Relaxed structures from a DFT study of CH adsorbed on Ru(10-15)

They can include metastable forms and reference structures, such as a clean host or a free molecule. Learned potentials proposed many of the starting structures, and made any amorphous part.

A slab (CHRu80), relaxed in rev-vdW-DF2 with the first 40 atoms held:
82
Lattice="12.5651 0 0 -1.1695 10.7792 0 0 0 22.5" pbc="T T F"
Ru 6.883 0.747 6
Ru 6.591 3.442 6
Ru 6.299 6.136 6
Ru 6.006 8.831 6
Ru 0.308 0.034 6.134
Ru 0.016 2.728 6.134
Ru -0.276 5.423 6.134
Ru -0.569 8.118 6.134
Ru 4.544 1.856 6.804
Ru 4.252 4.551 6.804
Ru 3.96 7.246 6.804
Ru 3.667 9.941 6.804
Ru 10.535 1.143 6.937
Ru 10.242 3.838 6.937
Ru 9.95 6.533 6.937
Ru 9.657 9.227 6.937
Ru 2.498 0.271 7.607
Ru 2.205 2.966 7.607
Ru 1.913 5.661 7.607
Ru 1.621 8.355 7.607
Ru 8.196 2.252 7.741
Ru 7.903 4.947 7.741
Ru 7.611 7.642 7.741
Ru 7.318 10.337 7.741
Ru 0.159 1.381 8.411
Ru -0.134 4.075 8.411
Ru -0.426 6.77 8.411
Ru -0.718 9.465 8.411
Ru 6.149 0.667 8.544
Ru 5.857 3.362 8.544
Ru 5.564 6.057 8.544
Ru 5.272 8.752 8.544
Ru 10.385 2.49 9.214
Ru 10.092 5.185 9.214
Ru 9.8 7.88 9.214
Ru 9.508 10.574 9.214
Ru 3.81 1.777 9.348
Ru 3.518 4.471 9.348
Ru 3.225 7.166 9.348
Ru 2.933 9.861 9.348
Ru 8.345 0.907 10.008
Ru 8.059 3.601 10.01
Ru 7.76 6.294 10.008
Ru 7.46 8.99 10.001
Ru 1.771 0.194 10.121
Ru 1.472 2.89 10.11
Ru 1.181 5.576 10.111
Ru 0.892 8.274 10.12
Ru 6.002 2.017 10.795
Ru 5.709 4.71 10.797
Ru 5.419 7.404 10.798
Ru 5.125 10.1 10.799
Ru 11.976 1.295 10.943
Ru 11.67 3.993 10.949
Ru 11.389 6.694 10.943
Ru 11.111 9.385 10.912
Ru 3.634 3.122 11.642
Ru 3.337 5.812 11.647
Ru 3.041 8.515 11.647
Ru 3.923 0.422 11.651
Ru 9.628 2.404 11.74
Ru 9.334 5.107 11.74
Ru 9.044 7.804 11.774
Ru 8.755 10.488 11.772
Ru 1.615 1.56 12.318
Ru 1.275 4.228 12.331
Ru 1.034 6.904 12.319
Ru 0.698 9.618 12.331
Ru 7.535 0.827 12.474
Ru 7.261 3.516 12.47
Ru 6.95 6.202 12.475
Ru 6.649 8.902 12.48
Ru 11.912 2.631 13.084
Ru 11.613 5.375 13.084
Ru 11.264 8.052 13.09
Ru 10.974 10.721 13.091
Ru 5.316 1.941 13.23
Ru 5.024 4.635 13.231
Ru 4.721 7.326 13.228
Ru 4.429 10.028 13.231
C 9.496 9.21 13.352
H 8.991 9.156 14.336

A slab (CHRu80), relaxed in rev-vdW-DF2 with the first 40 atoms held:
82
Lattice="12.5651 0 0 -1.1695 10.7792 0 0 0 22.5" pbc="T T F"
Ru 6.883 0.747 6
Ru 6.591 3.442 6
Ru 6.299 6.136 6
Ru 6.006 8.831 6
Ru 0.308 0.034 6.134
Ru 0.016 2.728 6.134
Ru -0.276 5.423 6.134
Ru -0.569 8.118 6.134
Ru 4.544 1.856 6.804
Ru 4.252 4.551 6.804
Ru 3.96 7.246 6.804
Ru 3.667 9.941 6.804
Ru 10.535 1.143 6.937
Ru 10.242 3.838 6.937
Ru 9.95 6.533 6.937
Ru 9.657 9.227 6.937
Ru 2.498 0.271 7.607
Ru 2.205 2.966 7.607
Ru 1.913 5.661 7.607
Ru 1.621 8.355 7.607
Ru 8.196 2.252 7.741
Ru 7.903 4.947 7.741
Ru 7.611 7.642 7.741
Ru 7.318 10.337 7.741
Ru 0.159 1.381 8.411
Ru -0.134 4.075 8.411
Ru -0.426 6.77 8.411
Ru -0.718 9.465 8.411
Ru 6.149 0.667 8.544
Ru 5.857 3.362 8.544
Ru 5.564 6.057 8.544
Ru 5.272 8.752 8.544
Ru 10.385 2.49 9.214
Ru 10.092 5.185 9.214
Ru 9.8 7.88 9.214
Ru 9.508 10.574 9.214
Ru 3.81 1.777 9.348
Ru 3.518 4.471 9.348
Ru 3.225 7.166 9.348
Ru 2.933 9.861 9.348
Ru 8.348 0.905 10.011
Ru 8.059 3.6 10.008
Ru 7.764 6.298 10.009
Ru 7.458 8.99 9.984
Ru 1.764 0.186 10.131
Ru 1.477 2.892 10.111
Ru 1.185 5.575 10.111
Ru 0.887 8.28 10.131
Ru 6.004 2.021 10.794
Ru 5.718 4.71 10.791
Ru 5.421 7.402 10.794
Ru 5.12 10.099 10.796
Ru 11.978 1.299 10.925
Ru 11.671 3.993 10.936
Ru 11.394 6.691 10.925
Ru 11.085 9.382 10.946
Ru 3.919 0.426 11.646
Ru 3.633 3.118 11.649
Ru 3.339 5.817 11.649
Ru 3.042 8.51 11.646
Ru 9.633 2.402 11.741
Ru 9.341 5.11 11.741
Ru 9.035 7.804 11.742
Ru 8.744 10.486 11.743
Ru 1.596 1.583 12.315
Ru 1.29 4.228 12.319
Ru 1.022 6.879 12.315
Ru 0.785 9.627 12.385
Ru 7.544 0.821 12.47
Ru 7.261 3.515 12.469
Ru 6.963 6.209 12.47
Ru 6.675 8.905 12.465
Ru 11.896 2.633 13.085
Ru 11.601 5.371 13.084
Ru 12.076 0.062 13.153
Ru 5.326 1.943 13.232
Ru 5.026 4.636 13.224
Ru 4.74 7.331 13.23
Ru 11.221 7.919 13.153
Ru 4.432 10.023 13.229
C -0.434 9.495 13.972
H -0.09 9.53 15.025

A slab (CHRu80), relaxed in rev-vdW-DF2 with the first 40 atoms held:
82
Lattice="12.5651 0 0 -1.1695 10.7792 0 0 0 22.5" pbc="T T F"
Ru 6.883 0.747 6
Ru 6.591 3.442 6
Ru 6.299 6.136 6
Ru 6.006 8.831 6
Ru 0.308 0.034 6.134
Ru 0.016 2.728 6.134
Ru -0.276 5.423 6.134
Ru -0.569 8.118 6.134
Ru 4.544 1.856 6.804
Ru 4.252 4.551 6.804
Ru 3.96 7.246 6.804
Ru 3.667 9.941 6.804
Ru 10.535 1.143 6.937
Ru 10.242 3.838 6.937
Ru 9.95 6.533 6.937
Ru 9.657 9.227 6.937
Ru 2.498 0.271 7.607
Ru 2.205 2.966 7.607
Ru 1.913 5.661 7.607
Ru 1.621 8.355 7.607
Ru 8.196 2.252 7.741
Ru 7.903 4.947 7.741
Ru 7.611 7.642 7.741
Ru 7.318 10.337 7.741
Ru 0.159 1.381 8.411
Ru -0.134 4.075 8.411
Ru -0.426 6.77 8.411
Ru -0.718 9.465 8.411
Ru 6.149 0.667 8.544
Ru 5.857 3.362 8.544
Ru 5.564 6.057 8.544
Ru 5.272 8.752 8.544
Ru 10.385 2.49 9.214
Ru 10.092 5.185 9.214
Ru 9.8 7.88 9.214
Ru 9.508 10.574 9.214
Ru 3.81 1.777 9.348
Ru 3.518 4.471 9.348
Ru 3.225 7.166 9.348
Ru 2.933 9.861 9.348
Ru 8.343 0.905 10.014
Ru 8.039 3.599 9.992
Ru 7.758 6.295 10.013
Ru 7.47 8.99 10.006
Ru 1.77 0.19 10.113
Ru 1.476 2.886 10.112
Ru 1.182 5.58 10.111
Ru 0.89 8.277 10.112
Ru 6.012 2.021 10.803
Ru 5.718 4.705 10.803
Ru 5.409 7.412 10.795
Ru 5.118 10.092 10.797
Ru 11.962 1.307 10.945
Ru 11.695 3.995 10.941
Ru 11.379 6.678 10.945
Ru 11.089 9.383 10.936
Ru 3.927 0.423 11.647
Ru 3.636 3.118 11.641
Ru 3.342 5.821 11.644
Ru 3.049 8.512 11.643
Ru 9.04 7.793 11.74
Ru 8.747 10.496 11.74
Ru 9.659 2.366 11.764
Ru 9.356 5.151 11.762
Ru 1.577 1.537 12.326
Ru 1.31 4.233 12.322
Ru 0.993 6.915 12.327
Ru 0.701 9.62 12.321
Ru 7.532 0.784 12.478
Ru 6.938 6.241 12.477
Ru 6.679 8.906 12.468
Ru 7.228 3.512 12.579
Ru 11.934 2.65 13.102
Ru 11.637 5.36 13.102
Ru 11.309 8.048 13.085
Ru 11.019 10.733 13.085
Ru 5.313 1.937 13.233
C 9.182 3.724 13.192
Ru 5.018 4.638 13.233
Ru 4.725 7.332 13.232
Ru 4.435 10.022 13.234
H 9.363 3.743 14.283
